Relaxed structures from a DFT study of an adlayer of NO on Si-terminated Mo3Si(110)

They can include metastable forms and reference structures, such as a clean host or a free molecule. Learned potentials proposed many of the starting structures, and made any amorphous part.

A slab (Mo48N12O12Si24), relaxed in rev-vdW-DF2 with the first 32 atoms held:
96
Lattice="11.9807 0 0 -3.9936 11.2955 0 0 0 22.5" pbc="T T F"
Si 5.99 0 6
Si 9.984 1.412 6
Si 1.997 2.824 6
Si 5.99 4.236 6
Si -1.997 5.648 6
Si 1.997 7.06 6
Si 5.99 8.472 6
Si -1.997 9.884 6
Mo 0.499 0.706 6.865
Mo 3.494 0.706 6.865
Mo -0.499 3.53 6.865
Mo 8.486 3.53 6.865
Mo 4.493 6.354 6.865
Mo 7.488 6.354 6.865
Mo 0.499 9.178 6.865
Mo 3.494 9.178 6.865
Mo 7.987 0.706 7.729
Mo 5.99 2.118 7.729
Mo 3.994 3.53 7.729
Mo 1.997 4.942 7.729
Mo 0 6.354 7.729
Mo -1.997 7.766 7.729
Mo 7.987 9.178 7.729
Mo 5.99 10.589 7.729
Mo 1.498 2.118 8.594
Mo 10.483 2.118 8.594
Mo 6.489 4.942 8.594
Mo 9.485 4.942 8.594
Mo 2.496 7.766 8.594
Mo 5.491 7.766 8.594
Mo -1.498 10.589 8.594
Mo 1.498 10.589 8.594
Si 11.959 0 9.442
Si 3.989 1.415 9.434
Si 8.006 2.81 9.432
Si -0.013 4.238 9.448
Si 3.984 5.653 9.406
Si 7.989 7.05 9.434
Si 0.028 8.482 9.454
Si 3.992 9.886 9.469
Mo 6.556 0.766 10.345
Mo 5.479 3.461 10.3
Mo 2.537 3.607 10.282
Mo -1.392 6.441 10.312
Mo -2.536 9.115 10.263
Mo 6.501 9.22 10.336
Mo 9.413 0.623 10.386
Mo 1.419 6.274 10.4
Mo 3.99 7.707 11.037
Mo 1.992 0.716 11.13
Mo 0.01 2.083 11.098
Mo 9.96 3.514 11.111
Mo 8.026 4.937 11.066
Mo 5.998 6.31 11.091
Mo 1.999 9.202 11.115
Mo -0.032 10.638 11.083
Mo 4.428 2.084 12.337
Mo 3.537 5.097 12.331
Mo 8.437 7.664 12.268
Mo 7.542 10.674 12.288
Mo 7.61 2.255 12.388
Si 2.056 2.816 12.624
Mo 0.252 4.652 12.581
Si 9.912 5.7 12.605
Mo -0.406 8.016 12.559
Si -2.096 9.905 12.626
Mo 4.419 10.247 12.565
Si 6.096 4.196 12.705
N 3.239 8.639 12.742
N 0.745 9.679 12.741
Si 6.034 0.2 12.77
Si 9.927 1.272 12.783
N -0.852 2.971 12.788
Si 1.895 6.907 12.787
Si 6.029 8.24 12.821
N 5.467 5.831 13.046
O 2.702 7.999 13.88
O 1.283 10.364 13.865
O 10.683 2.296 13.97
O 5.559 6.925 13.961
N 3.185 5.205 14.147
N 8.305 7.671 14.115
N 7.55 10.878 14.129
N 4.395 1.871 14.18
N 7.889 2.341 14.213
N 0.268 4.791 14.42
N -0.422 7.809 14.385
N 4.39 10.47 14.395
O 3.091 5.272 15.314
O 8.285 7.713 15.289
O 7.538 10.94 15.303
O 4.392 1.799 15.352
O 8.003 2.392 15.382
O 0.162 4.728 15.585
O -0.397 7.782 15.556
O 4.305 10.503 15.563

A slab (Mo48N12O12Si24), relaxed in rev-vdW-DF2 with the first 32 atoms held:
96
Lattice="11.9807 0 0 -3.9936 11.2955 0 0 0 22.5" pbc="T T F"
Si 5.99 0 6
Si 9.984 1.412 6
Si 1.997 2.824 6
Si 5.99 4.236 6
Si -1.997 5.648 6
Si 1.997 7.06 6
Si 5.99 8.472 6
Si -1.997 9.884 6
Mo 0.499 0.706 6.865
Mo 3.494 0.706 6.865
Mo -0.499 3.53 6.865
Mo 8.486 3.53 6.865
Mo 4.493 6.354 6.865
Mo 7.488 6.354 6.865
Mo 0.499 9.178 6.865
Mo 3.494 9.178 6.865
Mo 7.987 0.706 7.729
Mo 5.99 2.118 7.729
Mo 3.994 3.53 7.729
Mo 1.997 4.942 7.729
Mo 0 6.354 7.729
Mo -1.997 7.766 7.729
Mo 7.987 9.178 7.729
Mo 5.99 10.589 7.729
Mo 1.498 2.118 8.594
Mo 10.483 2.118 8.594
Mo 6.489 4.942 8.594
Mo 9.485 4.942 8.594
Mo 2.496 7.766 8.594
Mo 5.491 7.766 8.594
Mo -1.498 10.589 8.594
Mo 1.498 10.589 8.594
Si 7.975 2.795 9.383
Si 0.006 4.246 9.446
Si 3.961 5.628 9.41
Si 7.959 7.047 9.446
Si 3.974 9.899 9.442
Si 7.97 11.293 9.442
Si 4.008 1.415 9.499
Si 0.011 8.488 9.471
Mo 9.474 0.555 10.328
Mo 5.487 3.481 10.321
Mo 2.507 3.589 10.345
Mo -1.373 6.404 10.33
Mo -2.576 9.114 10.257
Mo 1.369 6.319 10.37
Mo 6.466 9.266 10.356
Mo 6.542 0.757 10.462
Mo 9.895 3.5 11.008
Mo 3.983 7.745 10.988
Mo 1.95 0.639 11.095
Mo -0.01 2.159 11.111
Mo 5.919 6.275 11.085
Mo 2.013 9.202 11.135
Mo -0.062 10.607 11.129
Mo 8.007 4.961 11.161
Mo 3.536 5.075 12.024
Mo 8.36 7.678 11.992
Mo 7.601 2.327 12.083
Mo 4.356 1.991 12.344
Mo 4.386 10.366 12.521
Mo 0.35 4.748 12.623
Mo -0.291 8.024 12.592
Mo 7.574 10.709 12.632
N 0.741 1.08 12.739
Si 9.823 1.317 12.721
N -0.991 3.208 12.711
Si -1.822 5.884 12.732
N 3.344 8.666 12.741
Si -2.135 9.699 12.686
Si 2.141 2.933 12.834
Si 2.056 6.838 12.819
Si 6.052 8.24 12.8
N 0.831 9.714 12.787
Si 6.121 0.274 12.998
N 5.286 5.804 13.1
N 8.471 5.778 13.11
Si 6.563 4.585 13.205
N 6.02 2.888 13.366
O 1.211 1.802 13.841
O 10.468 2.482 13.839
O 5.436 7.039 13.922
O 2.813 8.017 13.864
O 1.358 10.347 13.948
N 3.88 1.38 14.021
O 6.821 1.807 14.001
O 7.76 5.151 14.255
N 4.333 10.691 14.341
N 0.6 4.669 14.444
N -0.294 7.807 14.418
N 7.448 10.638 14.461
O 3.611 1.013 15.103
O 4.259 10.756 15.51
O 0.709 4.568 15.605
O -0.26 7.763 15.587
O 7.433 10.634 15.632

A slab (Mo48N12O12Si24), relaxed in rev-vdW-DF2 with the first 32 atoms held:
96
Lattice="11.9807 0 0 -3.9936 11.2955 0 0 0 22.5" pbc="T T F"
Si 5.99 0 6
Si 9.984 1.412 6
Si 1.997 2.824 6
Si 5.99 4.236 6
Si -1.997 5.648 6
Si 1.997 7.06 6
Si 5.99 8.472 6
Si -1.997 9.884 6
Mo 0.499 0.706 6.865
Mo 3.494 0.706 6.865
Mo -0.499 3.53 6.865
Mo 8.486 3.53 6.865
Mo 4.493 6.354 6.865
Mo 7.488 6.354 6.865
Mo 0.499 9.178 6.865
Mo 3.494 9.178 6.865
Mo 7.987 0.706 7.729
Mo 5.99 2.118 7.729
Mo 3.994 3.53 7.729
Mo 1.997 4.942 7.729
Mo 0 6.354 7.729
Mo -1.997 7.766 7.729
Mo 7.987 9.178 7.729
Mo 5.99 10.589 7.729
Mo 1.498 2.118 8.594
Mo 10.483 2.118 8.594
Mo 6.489 4.942 8.594
Mo 9.485 4.942 8.594
Mo 2.496 7.766 8.594
Mo 5.491 7.766 8.594
Mo -1.498 10.589 8.594
Mo 1.498 10.589 8.594
Si 4.005 1.422 9.444
Si -0.004 4.231 9.423
Si 3.99 5.621 9.432
Si 7.958 7.05 9.421
Si 0.013 8.479 9.441
Si 3.998 9.866 9.432
Si 7.971 11.278 9.446
Si 7.976 2.826 9.453
Mo 9.442 0.598 10.313
Mo 6.539 0.76 10.335
Mo 1.452 6.275 10.306
Mo -1.44 6.46 10.299
Mo -2.566 9.089 10.287
Mo 5.487 3.485 10.405
Mo 2.549 3.587 10.359
Mo 6.522 9.225 10.393
Mo 3.937 7.744 11.045
Mo 2.022 0.693 11.078
Mo -0.024 2.122 11.089
Mo 9.988 3.489 11.07
Mo 8.059 4.963 11.119
Mo 5.971 6.304 11.09
Mo 2.018 9.182 11.101
Mo -0.019 10.585 11.109
Mo 4.41 1.976 12.217
Mo 0.389 4.784 12.304
Mo 8.293 7.724 12.34
Mo 4.461 10.367 12.34
Mo 7.537 2.249 12.414
Mo 3.563 5.09 12.418
Si 9.873 1.462 12.614
Si -1.817 5.686 12.622
Mo -0.308 7.962 12.587
Si -2.066 9.837 12.63
Mo 7.608 10.898 12.558
Si 2.072 2.899 12.739
Si 2.031 7.002 12.656
Si 6.087 0.065 12.751
N 0.86 1.191 12.751
Si 5.779 8.229 12.777
N 0.85 9.642 12.791
Si 6.595 4.499 13.107
N 8.495 5.726 13.101
N 5.415 5.83 13.08
O 1.376 1.845 13.929
O 1.333 10.352 13.947
O 5.402 6.995 13.976
N 4.294 1.83 14.062
N 0.271 4.429 14.112
N 8.017 8.12 14.125
N 3.26 4.72 14.216
O 7.766 5.189 14.207
N 4.262 10.152 14.167
N 7.538 2.236 14.267
N -0.628 7.743 14.391
N 7.276 10.909 14.373
O 4.28 1.788 15.237
O 0.158 4.257 15.27
O 7.917 8.19 15.291
O 4.152 10.062 15.334
O 7.568 2.19 15.44
O 3.164 4.592 15.382
O 7.13 10.993 15.533
O -0.766 7.666 15.552

A slab (Mo48N12O12Si24), relaxed in rev-vdW-DF2 with the first 32 atoms held:
96
Lattice="11.9807 0 0 -3.9936 11.2955 0 0 0 22.5" pbc="T T F"
Si 5.99 0 6
Si 9.984 1.412 6
Si 1.997 2.824 6
Si 5.99 4.236 6
Si -1.997 5.648 6
Si 1.997 7.06 6
Si 5.99 8.472 6
Si -1.997 9.884 6
Mo 0.499 0.706 6.865
Mo 3.494 0.706 6.865
Mo -0.499 3.53 6.865
Mo 8.486 3.53 6.865
Mo 4.493 6.354 6.865
Mo 7.488 6.354 6.865
Mo 0.499 9.178 6.865
Mo 3.494 9.178 6.865
Mo 7.987 0.706 7.729
Mo 5.99 2.118 7.729
Mo 3.994 3.53 7.729
Mo 1.997 4.942 7.729
Mo 0 6.354 7.729
Mo -1.997 7.766 7.729
Mo 7.987 9.178 7.729
Mo 5.99 10.589 7.729
Mo 1.498 2.118 8.594
Mo 10.483 2.118 8.594
Mo 6.489 4.942 8.594
Mo 9.485 4.942 8.594
Mo 2.496 7.766 8.594
Mo 5.491 7.766 8.594
Mo -1.498 10.589 8.594
Mo 1.498 10.589 8.594
Si 7.992 2.819 9.434
Si -0.001 4.229 9.445
Si 3.965 5.633 9.41
Si 7.967 7.053 9.431
Si 3.985 9.892 9.448
Si 11.943 0.003 9.456
Si 4 1.418 9.452
Si 0.012 8.479 9.457
Mo 6.554 0.749 10.327
Mo 2.522 3.58 10.325
Mo -1.364 6.405 10.318
Mo -2.571 9.123 10.253
Mo 9.421 0.601 10.39
Mo 5.52 3.459 10.356
Mo 1.368 6.3 10.366
Mo 6.45 9.274 10.361
Mo 9.938 3.507 11.044
Mo 3.98 7.744 10.996
Mo 2.008 0.667 11.088
Mo 0.019 2.134 11.13
Mo 8.041 4.954 11.115
Mo 5.928 6.279 11.055
Mo 1.997 9.186 11.126
Mo -0.032 10.603 11.107
Mo 3.539 5.06 12.022
Mo 8.343 7.672 11.976
Mo 4.449 2.044 12.253
Mo 7.535 2.258 12.338
Mo 0.341 4.699 12.622
Mo -0.327 7.975 12.583
Mo 4.389 10.303 12.565
Mo 7.597 10.725 12.603
N 0.824 1.051 12.738
Si -1.87 5.826 12.709
N 3.273 8.64 12.739
Si -2.132 9.688 12.684
Si 6.018 0.154 12.761
Si 9.807 1.305 12.784
Si 2.18 2.894 12.808
N -0.942 3.132 12.75
Si 2.035 6.8 12.811
Si 6.056 8.227 12.814
N 0.759 9.662 12.785
N 5.271 5.803 13.038
Si 6.491 4.493 13.056
N 8.404 5.799 13.085
O 1.356 1.736 13.854
O 10.593 2.401 13.884
O 5.394 6.997 13.885
O 2.75 7.986 13.868
O 1.275 10.362 13.906
N 4.38 1.94 14.108
N 7.739 2.384 14.178
O 7.628 5.254 14.157
N 0.585 4.641 14.447
N -0.329 7.727 14.403
N 4.34 10.468 14.402
N 7.404 10.695 14.428
O 4.388 1.912 15.284
O 7.846 2.403 15.347
O 0.68 4.519 15.606
O -0.303 7.669 15.572
O 4.214 10.462 15.566
O 7.347 10.723 15.598

A slab (Mo48N16O16Si24), relaxed in rev-vdW-DF2 with the first 32 atoms held:
104
Lattice="11.9807 0 0 -3.9936 11.2955 0 0 0 22.5" pbc="T T F"
Si 5.99 0 6
Si 9.984 1.412 6
Si 1.997 2.824 6
Si 5.99 4.236 6
Si -1.997 5.648 6
Si 1.997 7.06 6
Si 5.99 8.472 6
Si -1.997 9.884 6
Mo 0.499 0.706 6.865
Mo 3.494 0.706 6.865
Mo -0.499 3.53 6.865
Mo 8.486 3.53 6.865
Mo 4.493 6.354 6.865
Mo 7.488 6.354 6.865
Mo 0.499 9.178 6.865
Mo 3.494 9.178 6.865
Mo 7.987 0.706 7.729
Mo 5.99 2.118 7.729
Mo 3.994 3.53 7.729
Mo 1.997 4.942 7.729
Mo 0 6.354 7.729
Mo -1.997 7.766 7.729
Mo 7.987 9.178 7.729
Mo 5.99 10.589 7.729
Mo 1.498 2.118 8.594
Mo 10.483 2.118 8.594
Mo 6.489 4.942 8.594
Mo 9.485 4.942 8.594
Mo 2.496 7.766 8.594
Mo 5.491 7.766 8.594
Mo -1.498 10.589 8.594
Mo 1.498 10.589 8.594
Si 7.971 2.827 9.432
Si 0.011 4.231 9.444
Si 3.991 5.627 9.406
Si 7.974 7.045 9.418
Si 4.006 9.875 9.443
Si 11.967 0.003 9.454
Si 4.011 1.444 9.456
Si 0.021 8.473 9.46
Mo 6.524 0.77 10.328
Mo -1.422 6.444 10.304
Mo -2.571 9.111 10.275
Mo 9.441 0.591 10.362
Mo 5.481 3.516 10.376
Mo 2.568 3.588 10.36
Mo 1.457 6.253 10.378
Mo 6.538 9.249 10.383
Mo 9.93 3.508 11.003
Mo 3.965 7.696 10.996
Mo 2.044 0.686 11.073
Mo -0.007 2.107 11.095
Mo 5.989 6.337 11.065
Mo 2.019 9.194 11.094
Mo -0.013 10.615 11.068
Mo 8.022 4.958 11.162
Mo 7.573 2.258 12.251
Mo 8.361 7.719 12.337
Mo 3.596 5.108 12.402
Mo 4.48 2.092 12.524
Mo 0.308 4.685 12.522
Mo -0.316 7.928 12.52
Mo 4.387 10.351 12.544
Mo 7.558 10.818 12.52
N 0.858 1.068 12.719
N -0.943 3.118 12.701
Si -1.821 5.817 12.687
N 3.299 8.665 12.712
N 0.759 9.636 12.731
Si -2.021 9.842 12.681
Si 6.037 0.161 12.767
Si 9.809 1.346 12.754
Si 2.146 2.896 12.763
Si 1.98 6.924 12.768
Si 5.933 8.316 12.764
N 5.454 5.938 13.027
N 8.49 5.661 13.106
Si 6.538 4.535 13.209
O 1.269 1.826 13.835
O 10.586 2.435 13.861
O 5.433 7.106 13.908
O 2.758 8.038 13.854
O 1.307 10.29 13.852
N 5.344 3.413 13.994
N 3.941 1.313 14.112
N 7.831 2.331 14.088
N 8.005 8.038 14.131
O 7.764 5.177 14.244
N 3.23 5.285 14.214
N -0.319 7.654 14.349
N 7.264 10.85 14.341
N 0.495 4.572 14.357
N 4.247 10.542 14.376
N -2.074 10.462 14.543
O 3.72 0.99 15.21
O 5.237 3.397 15.229
O 7.947 2.302 15.258
O 7.792 8.034 15.282
O 3.197 5.394 15.38
O -2.016 9.684 15.435
O 0.49 4.364 15.508
O -0.189 7.45 15.495
O 4.062 10.524 15.531
O 7.07 10.886 15.497

A slab (Mo48N16O16Si24), relaxed in rev-vdW-DF2 with the first 32 atoms held:
104
Lattice="11.9807 0 0 -3.9936 11.2955 0 0 0 22.5" pbc="T T F"
Si 5.99 0 6
Si 9.984 1.412 6
Si 1.997 2.824 6
Si 5.99 4.236 6
Si -1.997 5.648 6
Si 1.997 7.06 6
Si 5.99 8.472 6
Si -1.997 9.884 6
Mo 0.499 0.706 6.865
Mo 3.494 0.706 6.865
Mo -0.499 3.53 6.865
Mo 8.486 3.53 6.865
Mo 4.493 6.354 6.865
Mo 7.488 6.354 6.865
Mo 0.499 9.178 6.865
Mo 3.494 9.178 6.865
Mo 7.987 0.706 7.729
Mo 5.99 2.118 7.729
Mo 3.994 3.53 7.729
Mo 1.997 4.942 7.729
Mo 0 6.354 7.729
Mo -1.997 7.766 7.729
Mo 7.987 9.178 7.729
Mo 5.99 10.589 7.729
Mo 1.498 2.118 8.594
Mo 10.483 2.118 8.594
Mo 6.489 4.942 8.594
Mo 9.485 4.942 8.594
Mo 2.496 7.766 8.594
Mo 5.491 7.766 8.594
Mo -1.498 10.589 8.594
Mo 1.498 10.589 8.594
Si 4.024 1.434 9.449
Si 7.963 2.822 9.429
Si 0.002 4.236 9.438
Si 3.987 5.625 9.401
Si 7.982 7.041 9.418
Si 3.992 9.877 9.447
Si 7.972 11.288 9.448
Si 0.032 8.488 9.451
Mo 9.431 0.598 10.349
Mo 6.515 0.766 10.337
Mo -1.412 6.464 10.341
Mo -2.548 9.066 10.274
Mo 5.48 3.513 10.381
Mo 2.57 3.579 10.357
Mo 1.447 6.242 10.4
Mo 6.529 9.231 10.374
Mo 2.049 0.728 11.031
Mo 9.909 3.505 10.996
Mo 3.98 7.693 10.979
Mo -0.021 2.117 11.088
Mo 5.997 6.339 11.058
Mo 2.004 9.179 11.117
Mo -0.025 10.609 11.1
Mo 8.012 4.951 11.158
Mo 7.559 2.257 12.258
Mo 3.605 5.076 12.404
Mo 8.364 7.704 12.385
Mo 4.475 2.068 12.525
Mo 0.308 4.661 12.525
Mo 4.418 10.347 12.53
Mo 7.528 10.84 12.452
Si -2.134 9.939 12.571
N 0.851 1.08 12.679
Si 9.799 1.358 12.748
N -0.964 3.114 12.691
Si -1.867 5.751 12.7
Si 2.081 6.931 12.736
N 3.324 8.67 12.698
Si 6.063 0.161 12.774
Si 2.142 2.872 12.767
Mo -0.279 7.888 12.789
Si 5.935 8.299 12.776
N 0.772 9.626 12.761
N 5.46 5.908 13.009
N 8.432 5.647 13.117
Si 6.505 4.482 13.224
O 1.268 1.781 13.829
O 10.574 2.436 13.862
O 5.442 7.067 13.903
O 2.826 8.027 13.855
O 1.374 10.291 13.864
N 5.296 3.372 14.024
N -1.466 9.146 14.021
N 3.883 1.205 14.052
N 7.82 2.322 14.095
N 3.239 5.252 14.217
N 8.021 8.06 14.163
N 0.546 4.452 14.342
O 7.72 5.146 14.257
N 7.32 10.894 14.285
N 4.301 10.538 14.364
N 0.243 7.317 14.451
O 3.57 0.781 15.091
O -1.57 9.283 15.229
O 7.939 2.292 15.264
O 5.165 3.333 15.254
O 7.902 8.141 15.325
O 3.204 5.361 15.383
O 7.199 11.01 15.444
O 0.57 4.204 15.486
O 4.143 10.52 15.523
O 0.503 7.145 15.578

A slab (Mo48N16O16Si24), relaxed in rev-vdW-DF2 with the first 32 atoms held:
104
Lattice="11.9807 0 0 -3.9936 11.2955 0 0 0 22.5" pbc="T T F"
Si 5.99 0 6
Si 9.984 1.412 6
Si 1.997 2.824 6
Si 5.99 4.236 6
Si -1.997 5.648 6
Si 1.997 7.06 6
Si 5.99 8.472 6
Si -1.997 9.884 6
Mo 0.499 0.706 6.865
Mo 3.494 0.706 6.865
Mo -0.499 3.53 6.865
Mo 8.486 3.53 6.865
Mo 4.493 6.354 6.865
Mo 7.488 6.354 6.865
Mo 0.499 9.178 6.865
Mo 3.494 9.178 6.865
Mo 7.987 0.706 7.729
Mo 5.99 2.118 7.729
Mo 3.994 3.53 7.729
Mo 1.997 4.942 7.729
Mo 0 6.354 7.729
Mo -1.997 7.766 7.729
Mo 7.987 9.178 7.729
Mo 5.99 10.589 7.729
Mo 1.498 2.118 8.594
Mo 10.483 2.118 8.594
Mo 6.489 4.942 8.594
Mo 9.485 4.942 8.594
Mo 2.496 7.766 8.594
Mo 5.491 7.766 8.594
Mo -1.498 10.589 8.594
Mo 1.498 10.589 8.594
Si 7.97 2.828 9.432
Si 0.007 4.233 9.443
Si 3.992 5.628 9.406
Si 7.975 7.044 9.416
Si 4.004 9.876 9.446
Si 11.964 0.002 9.453
Si 4.014 1.44 9.455
Si 0.024 8.476 9.46
Mo 6.526 0.769 10.326
Mo -1.417 6.452 10.31
Mo -2.563 9.102 10.269
Mo 9.439 0.596 10.36
Mo 5.48 3.515 10.38
Mo 2.567 3.586 10.361
Mo 1.459 6.25 10.381
Mo 6.532 9.241 10.374
Mo 9.926 3.507 11.006
Mo 3.963 7.697 10.997
Mo 2.043 0.693 11.058
Mo -0.005 2.118 11.095
Mo 5.991 6.339 11.065
Mo 2.011 9.194 11.097
Mo -0.017 10.612 11.089
Mo 8.023 4.961 11.156
Mo 7.57 2.257 12.253
Mo 8.361 7.724 12.339
Mo 3.594 5.103 12.405
Mo 4.48 2.085 12.512
Mo 0.315 4.679 12.535
Mo 4.399 10.34 12.537
Mo 7.55 10.823 12.47
Mo -0.32 7.926 12.556
N 0.852 1.071 12.7
N -0.949 3.118 12.707
Si -1.824 5.806 12.681
N 3.296 8.666 12.711
Si -2.052 9.858 12.665
Si 6.052 0.163 12.759
Si 9.81 1.345 12.754
Si 2.14 2.878 12.772
Si 1.975 6.923 12.776
Si 5.938 8.313 12.769
N 0.754 9.642 12.756
N 5.453 5.935 13.024
N 8.486 5.662 13.102
Si 6.535 4.528 13.203
O 1.29 1.772 13.845
O 10.588 2.426 13.867
O 5.44 7.099 13.911
O 2.767 8.035 13.854
O 1.361 10.293 13.852
N 5.326 3.425 13.999
N 3.967 1.327 14.125
N 7.822 2.329 14.092
N 8.035 8.035 14.139
O 7.76 5.172 14.238
N 3.225 5.293 14.215
N 7.282 10.865 14.295
N 0.497 4.569 14.368
N -0.425 7.655 14.382
N 4.277 10.529 14.371
N -1.422 10.068 14.49
O 3.778 1.082 15.249
O 5.218 3.419 15.232
O 7.933 2.3 15.262
O 7.847 8.018 15.294
O 3.192 5.407 15.381
O -2.123 9.924 15.435
O 7.083 10.972 15.447
O 0.492 4.387 15.523
O -0.469 7.482 15.541
O 4.097 10.507 15.527

A slab (Mo48N18O18Si24), relaxed in rev-vdW-DF2 with the first 32 atoms held:
108
Lattice="11.9807 0 0 -3.9936 11.2955 0 0 0 22.5" pbc="T T F"
Si 5.99 0 6
Si 9.984 1.412 6
Si 1.997 2.824 6
Si 5.99 4.236 6
Si -1.997 5.648 6
Si 1.997 7.06 6
Si 5.99 8.472 6
Si -1.997 9.884 6
Mo 0.499 0.706 6.865
Mo 3.494 0.706 6.865
Mo -0.499 3.53 6.865
Mo 8.486 3.53 6.865
Mo 4.493 6.354 6.865
Mo 7.488 6.354 6.865
Mo 0.499 9.178 6.865
Mo 3.494 9.178 6.865
Mo 7.987 0.706 7.729
Mo 5.99 2.118 7.729
Mo 3.994 3.53 7.729
Mo 1.997 4.942 7.729
Mo 0 6.354 7.729
Mo -1.997 7.766 7.729
Mo 7.987 9.178 7.729
Mo 5.99 10.589 7.729
Mo 1.498 2.118 8.594
Mo 10.483 2.118 8.594
Mo 6.489 4.942 8.594
Mo 9.485 4.942 8.594
Mo 2.496 7.766 8.594
Mo 5.491 7.766 8.594
Mo -1.498 10.589 8.594
Mo 1.498 10.589 8.594
Si 4.053 1.445 9.435
Si 0.008 4.248 9.443
Si 3.973 5.587 9.406
Si 8.011 7.052 9.424
Si 0.005 8.463 9.427
Si 7.968 11.287 9.401
Si 7.969 2.805 9.454
Si 3.971 9.915 9.454
Mo -2.537 9.107 10.348
Mo 6.514 9.228 10.317
Mo 9.395 0.64 10.387
Mo 2.592 3.521 10.43
Mo 5.498 3.487 10.417
Mo 1.437 6.232 10.402
Mo -1.435 6.468 10.395
Mo 6.521 0.796 10.482
Mo 2.032 0.734 10.999
Mo -0.021 2.105 11.005
Mo 9.949 3.525 11.049
Mo 5.979 6.353 11.023
Mo 3.964 7.695 10.95
Mo -0.043 10.616 11.02
Mo 7.981 4.926 11.136
Mo 1.962 9.149 11.058
Mo 3.61 5.116 12.294
Mo 7.381 10.782 12.276
Mo 8.37 7.816 12.437
Mo 7.68 2.369 12.506
Mo 0.387 4.639 12.455
Mo 4.382 10.329 12.486
Mo 4.511 2.126 12.613
N 3.267 8.691 12.642
Si -2.077 10.024 12.642
N -0.749 3.014 12.714
Si 9.953 5.705 12.669
Si 2.071 6.939 12.703
Mo -0.313 7.821 12.746
Si 5.929 8.311 12.723
N 0.704 9.567 12.665
Si 9.932 1.413 12.757
Si 6.052 0.107 12.88
N 1.216 0.335 12.864
Si 2.115 2.636 12.913
N 5.425 5.952 12.965
N 8.256 5.81 13.081
Si 6.48 4.561 13.25
O 1.331 1.363 13.818
O 2.784 8.057 13.809
O 1.239 10.212 13.806
O 10.802 2.385 13.909
O 5.399 7.109 13.858
N -0.963 5.197 14.003
N -1.436 9.128 14.023
N 3.902 1.253 14.128
N 6.582 1.281 14.122
N 5.29 3.458 14.081
N 1.41 3.871 14.057
N 3.224 5.374 14.126
N 7.013 10.964 14.092
N 8.332 2.905 14.176
N 8.073 8.221 14.218
O 7.591 5.371 14.279
N 4.321 10.417 14.327
N 0.282 7.283 14.411
O 3.682 0.836 15.194
O -1.09 5.032 15.202
O -1.477 9.268 15.242
O 6.517 1.339 15.334
O 8.504 2.991 15.325
O 5.18 3.418 15.308
O 1.315 3.844 15.275
O 3.185 5.527 15.284
O 6.936 11.127 15.252
O 7.968 8.371 15.372
O 0.519 7.058 15.53
O 4.229 10.368 15.492

A slab (Mo48N18O18Si24), relaxed in rev-vdW-DF2 with the first 32 atoms held:
108
Lattice="11.9807 0 0 -3.9936 11.2955 0 0 0 22.5" pbc="T T F"
Si 5.99 0 6
Si 9.984 1.412 6
Si 1.997 2.824 6
Si 5.99 4.236 6
Si -1.997 5.648 6
Si 1.997 7.06 6
Si 5.99 8.472 6
Si -1.997 9.884 6
Mo 0.499 0.706 6.865
Mo 3.494 0.706 6.865
Mo -0.499 3.53 6.865
Mo 8.486 3.53 6.865
Mo 4.493 6.354 6.865
Mo 7.488 6.354 6.865
Mo 0.499 9.178 6.865
Mo 3.494 9.178 6.865
Mo 7.987 0.706 7.729
Mo 5.99 2.118 7.729
Mo 3.994 3.53 7.729
Mo 1.997 4.942 7.729
Mo 0 6.354 7.729
Mo -1.997 7.766 7.729
Mo 7.987 9.178 7.729
Mo 5.99 10.589 7.729
Mo 1.498 2.118 8.594
Mo 10.483 2.118 8.594
Mo 6.489 4.942 8.594
Mo 9.485 4.942 8.594
Mo 2.496 7.766 8.594
Mo 5.491 7.766 8.594
Mo -1.498 10.589 8.594
Mo 1.498 10.589 8.594
Si 7.957 2.796 9.437
Si 0.028 4.254 9.438
Si 3.97 5.623 9.415
Si 7.993 7.088 9.43
Si -0.002 8.447 9.41
Si 3.995 9.904 9.424
Si 7.97 11.293 9.408
Si 4.024 1.442 9.467
Mo 9.424 0.607 10.395
Mo 6.53 0.751 10.445
Mo 2.602 3.543 10.424
Mo 5.479 3.498 10.4
Mo 1.455 6.247 10.407
Mo -1.463 6.451 10.355
Mo -2.527 9.14 10.394
Mo 6.538 9.261 10.386
Mo 0.013 2.121 11.024
Mo 9.941 3.513 11.007
Mo 5.983 6.314 11.014
Mo 3.984 7.767 11.007
Mo 1.961 9.156 11.025
Mo -0.039 10.564 11.025
Mo 1.984 0.651 11.059
Mo 8.021 4.942 11.121
Mo 7.631 2.272 12.276
Mo 3.58 5.152 12.299
Mo 7.478 10.852 12.269
Mo 0.436 4.604 12.431
Mo -0.278 7.808 12.358
Mo 8.403 7.83 12.498
Mo 4.493 2.139 12.582
Si 9.944 1.476 12.728
N -0.843 3.095 12.693
Si -1.943 5.776 12.681
Si 2.056 7.05 12.722
Si 5.97 8.194 12.725
N 3.158 8.765 12.707
Mo 4.442 10.27 12.656
Si 5.734 0.008 12.86
Si 2.068 2.515 12.896
N -0.236 9.823 12.926
N 1.401 0.139 12.966
N 5.454 5.86 12.956
N 8.344 5.736 13.075
Si 6.529 4.461 13.203
Si -1.988 9.792 13.181
O 0.818 10.19 13.828
O 1.402 1.239 13.883
O 10.673 2.503 13.916
O 5.438 7.002 13.868
O 2.74 8.102 13.906
N 1.415 3.802 14.023
N -0.858 5.248 13.988
N 3.149 11.24 13.983
N 7.913 2.433 14.11
N 5.315 3.425 14.067
N 3.179 5.416 14.123
N 7.097 11.14 14.088
N 4.021 1.363 14.198
O 7.684 5.204 14.236
N 0.118 7.467 14.164
N 8.03 8.098 14.3
N 5.083 9.662 14.301
N -1.731 9.574 15.069
O 7.124 0.058 15.212
O 11.033 0.065 15.238
O 1.339 3.762 15.241
O -0.921 5.177 15.202
O 3.834 1.073 15.311
O 8.025 2.418 15.275
O 5.178 3.471 15.291
O 3.109 5.546 15.281
O 0.317 7.332 15.308
O 7.772 8.143 15.44
O 5.176 9.396 15.44
O -2.381 10.093 15.914
